Relaxed structures from a DFT study of the aqueous equilibrium [Au(H2O)4]³⁺ + C2H3O2⁻ ⇌ [Au(C2H3O2)(H2O)3]²⁺ + H2O; ligand, in any protonation state: acetate

They can include metastable forms and fragments. Learned potentials proposed many of the starting structures.

A dissolved species (1 Au, 2 C, 9 H and 5 O atoms, charge +2, singlet), relaxed in B3LYP-D4 in a continuum of water:
17
pbc="F F F"
Au -0.008 1.192 0.224
O 0.539 -0.713 -0.02
C -0.205 -1.718 -0.284
C 0.449 -3.048 -0.382
O -1.466 -1.639 -0.456
H 0.058 -3.675 0.436
H 0.156 -3.514 -1.335
H 1.538 -2.959 -0.304
O 1.978 1.632 0.563
O -0.42 3.155 0.553
O -1.905 0.812 -0.08
H 2.146 1.927 1.481
H 2.568 0.866 0.408
H -0.061 3.73 -0.155
H -1.385 3.323 0.589
H -2.17 1.295 -0.887
H -1.811 -0.666 -0.351

A dissolved species (1 Au, 2 C, 9 H and 5 O atoms, charge +2, singlet), relaxed in B3LYP-D4 in a continuum of water:
17
pbc="F F F"
Au -0.207 0.712 -0.916
O 0.123 0.033 0.933
C 0.031 -1.169 1.356
C 0.328 -1.414 2.791
O -0.314 -2.154 0.622
H 0.955 -2.313 2.877
H -0.632 -1.616 3.297
H 0.811 -0.543 3.246
O -0.782 -1.037 -1.583
O 0.278 2.556 -0.132
O -0.507 1.559 -2.738
H -1.116 1.03 -3.294
H 1.19 2.579 0.224
H -0.18 -1.285 -2.312
H 0.216 3.285 -0.782
H -0.525 -1.857 -0.35
H 0.332 1.638 -3.24

A dissolved species (1 Au, 2 C, 9 H and 5 O atoms, charge +2, singlet), relaxed in B3LYP-D4 in a continuum of water:
17
pbc="F F F"
Au 1.158 0.09 -0.209
O -0.612 -0.139 0.686
C -1.771 0.101 0.203
C -2.934 -0.071 1.11
O -1.971 0.499 -0.992
H -3.79 -0.457 0.54
H -3.196 0.93 1.494
H -2.679 -0.724 1.952
O 0.367 0.696 -1.896
O 1.975 -0.419 1.613
O 3.028 0.321 -0.972
H 0.578 0.022 -2.572
H -1.082 0.612 -1.517
H 2.933 -0.615 1.563
H 1.551 -1.206 2.011
H 3.421 -0.533 -1.246
H 3.023 0.894 -1.768

A dissolved species with 12 outer waters (1 Au, 2 C, 33 H and 17 O atoms, charge +2, singlet), relaxed in B3LYP-D4 in a continuum of water:
53
pbc="F F F"
Au -0.471 -0.168 0.336
O 0.442 -1.936 0.515
C -0.158 -3.1 0.565
C 0.805 -4.246 0.7
O -1.382 -3.258 0.492
H 0.259 -5.171 0.922
H 1.35 -4.358 -0.251
H 1.544 -4.031 1.485
O 1.347 0.649 0.53
O -1.318 1.644 0.197
O -2.316 -0.921 0.1
H 1.459 1.124 1.447
H 2.109 -0.05 0.453
H -0.796 2.419 0.692
H -1.455 1.877 -0.794
H -2.632 -0.762 -0.88
H -2.171 -1.918 0.231
O 3.005 -1.949 2.916
H 3.23 -1.563 2.041
H 3.827 -1.913 3.427
O -1.825 2.033 -2.283
H -2.265 1.163 -2.442
H -1.04 2.037 -2.853
O 1.488 4.775 -0.261
H 1.016 5.301 -0.924
H 1.857 4.004 -0.754
O 4.827 1.063 -0.773
H 4.068 1.645 -1.013
H 5.368 1.586 -0.162
O 0.979 -0.496 4.034
H 1.715 -1.061 3.681
H 1.047 -0.555 4.998
O 2.45 2.427 -1.359
H 2.176 2.265 -2.276
H 1.911 1.816 -0.815
O 3.363 -0.881 0.346
H 4.015 -0.231 -0.042
H 3.258 -1.588 -0.311
O -5.681 -0.385 -2.497
H -6.045 -1.263 -2.771
H -6.002 0.244 -3.162
O -3.047 -0.439 -2.282
H -2.709 -1.096 -2.911
H -4.045 -0.426 -2.398
O 1.544 1.768 2.797
H 2.442 2.057 3.023
H 1.336 0.986 3.389
O -6.677 -2.85 -3.203
H -6.756 -3.435 -2.432
H -6.102 -3.333 -3.817
O -0.18 3.487 1.447
H 0.42 3.014 2.064
H 0.418 3.998 0.837
